Relaxed structures: ZrPd2In

In ZrPd2In, every In atom was replaced by Ga or Cd. Each began in the structure of ZrPd2In, and the atoms and the lattice relaxed within its symmetry.

ZrPd2In (Fm-3m), relaxed in LDA (GPAW):
{"group": "Fm-3m", "cell": {"a": 6.468}, "sites": [["In", "4b", 0, 0, 0.5], ["Pd", "8c", 0.25, 0.25, 0.25], ["Zr", "4a", 0, 0, 0]]}

ZrPd2In (Fm-3m), relaxed in TM (VASP):
{"group": "Fm-3m", "cell": {"a": 6.554}, "sites": [["In", "4b", 0, 0, 0.5], ["Pd", "8c", 0.25, 0.25, 0.25], ["Zr", "4a", 0, 0, 0]]}

ZrPd2In (Fm-3m), relaxed in MS2 (VASP):
{"group": "Fm-3m", "cell": {"a": 6.552}, "sites": [["In", "4b", 0, 0, 0.5], ["Pd", "8c", 0.25, 0.25, 0.25], ["Zr", "4a", 0, 0, 0]]}

ZrPd2Ga (Fm-3m), unstable to distortion according to a learned potential, relaxed in r2SCAN (VASP):
{"group": "Fm-3m", "cell": {"a": 6.415}, "sites": [["Ga", "4b", 0, 0, 0.5], ["Pd", "8c", 0.25, 0.25, 0.25], ["Zr", "4a", 0, 0, 0]]}

ZrPd2Ga (Fm-3m), unstable to distortion according to a learned potential, relaxed in LDA (GPAW):
{"group": "Fm-3m", "cell": {"a": 6.312}, "sites": [["Ga", "4b", 0, 0, 0.5], ["Pd", "8c", 0.25, 0.25, 0.25], ["Zr", "4a", 0, 0, 0]]}

ZrPd2Ga (Fm-3m), unstable to distortion according to a learned potential, relaxed in TM (VASP):
{"group": "Fm-3m", "cell": {"a": 6.386}, "sites": [["Ga", "4b", 0, 0, 0.5], ["Pd", "8c", 0.25, 0.25, 0.25], ["Zr", "4a", 0, 0, 0]]}

ZrPd2Ga (Fm-3m), unstable to distortion according to a learned potential, relaxed in MS2 (VASP):
{"group": "Fm-3m", "cell": {"a": 6.378}, "sites": [["Ga", "4b", 0, 0, 0.5], ["Pd", "8c", 0.25, 0.25, 0.25], ["Zr", "4a", 0, 0, 0]]}

ZrPd2Cd (Fm-3m), relaxed in r2SCAN (VASP):
{"group": "Fm-3m", "cell": {"a": 6.56}, "sites": [["Cd", "4b", 0, 0, 0.5], ["Pd", "8c", 0.25, 0.25, 0.25], ["Zr", "4a", 0, 0, 0]]}

ZrPd2Cd (Fm-3m), relaxed in PBEsol (VASP):
{"group": "Fm-3m", "cell": {"a": 6.505}, "sites": [["Cd", "4b", 0, 0, 0.5], ["Pd", "8c", 0.25, 0.25, 0.25], ["Zr", "4a", 0, 0, 0]]}

ZrPd2Cd (Fm-3m), relaxed in LDA (GPAW):
{"group": "Fm-3m", "cell": {"a": 6.433}, "sites": [["Cd", "4b", 0, 0, 0.5], ["Pd", "8c", 0.25, 0.25, 0.25], ["Zr", "4a", 0, 0, 0]]}

ZrPd2Cd (Fm-3m), relaxed in TM (VASP):
{"group": "Fm-3m", "cell": {"a": 6.525}, "sites": [["Cd", "4b", 0, 0, 0.5], ["Pd", "8c", 0.25, 0.25, 0.25], ["Zr", "4a", 0, 0, 0]]}

ZrPd2Cd (Fm-3m), relaxed in MS2 (VASP):
{"group": "Fm-3m", "cell": {"a": 6.525}, "sites": [["Cd", "4b", 0, 0, 0.5], ["Pd", "8c", 0.25, 0.25, 0.25], ["Zr", "4a", 0, 0, 0]]}

ZrPd2Cd (Fm-3m), held on the lattice of ZrPd2In, relaxed in r2SCAN (VASP):
{"group": "Fm-3m", "cell": {"a": 6.586}, "sites": [["Cd", "4b", 0, 0, 0.5], ["Pd", "8c", 0.25, 0.25, 0.25], ["Zr", "4a", 0, 0, 0]]}

ZrPd2Cd (Fm-3m), held on the lattice of ZrPd2In, relaxed in PBEsol (VASP):
{"group": "Fm-3m", "cell": {"a": 6.535}, "sites": [["Cd", "4b", 0, 0, 0.5], ["Pd", "8c", 0.25, 0.25, 0.25], ["Zr", "4a", 0, 0, 0]]}

ZrPd2Cd (Fm-3m), held on the lattice of ZrPd2In, relaxed in LDA (GPAW):
{"group": "Fm-3m", "cell": {"a": 6.469}, "sites": [["Cd", "4b", 0, 0, 0.5], ["Pd", "8c", 0.25, 0.25, 0.25], ["Zr", "4a", 0, 0, 0]]}

ZrPd2Cd (Fm-3m), held on the lattice of ZrPd2In, relaxed in TM (VASP):
{"group": "Fm-3m", "cell": {"a": 6.554}, "sites": [["Cd", "4b", 0, 0, 0.5], ["Pd", "8c", 0.25, 0.25, 0.25], ["Zr", "4a", 0, 0, 0]]}

ZrPd2Cd (Fm-3m), held on the lattice of ZrPd2In, relaxed in MS2 (VASP):
{"group": "Fm-3m", "cell": {"a": 6.552}, "sites": [["Cd", "4b", 0, 0, 0.5], ["Pd", "8c", 0.25, 0.25, 0.25], ["Zr", "4a", 0, 0, 0]]}
